Relaxed crystal structures

V5As4 (I4/m), relaxed in r2SCAN:
{"group": "I4/m", "cell": {"a": 9.266, "c": 3.239}, "sites": [["V", "2a", 0, 0, 0], ["V", "8h", 0.3077, 0.3754, 0], ["As", "8h", 0.0579, 0.2816, 0]]}

TaV3Te2 (C2/m), relaxed in PBEsol:
{"group": "C2/m", "cell": {"a": 14.048, "b": 3.322, "c": 9.137, "beta": 89.7}, "sites": [["Ta", "4i", 0.2633, 0, 0.8813], ["V", "4i", 0.2089, 0, 0.3554], ["V", "4i", 0.3995, 0, 0.1457], ["V", "4i", 0.0782, 0, 0.0587], ["Te", "4i", 0.4337, 0, 0.7055], ["Te", "4i", 0.1432, 0, 0.6275]]}

V3WTe2 (C2/m), relaxed in PBEsol:
{"group": "C2/m", "cell": {"a": 13.802, "b": 3.305, "c": 9.091, "beta": 90.14}, "sites": [["W", "4i", 0.2632, 0, 0.8845], ["V", "4i", 0.2094, 0, 0.3529], ["V", "4i", 0.3951, 0, 0.1449], ["V", "4i", 0.0825, 0, 0.0616], ["Te", "4i", 0.4342, 0, 0.7066], ["Te", "4i", 0.1421, 0, 0.6261]]}
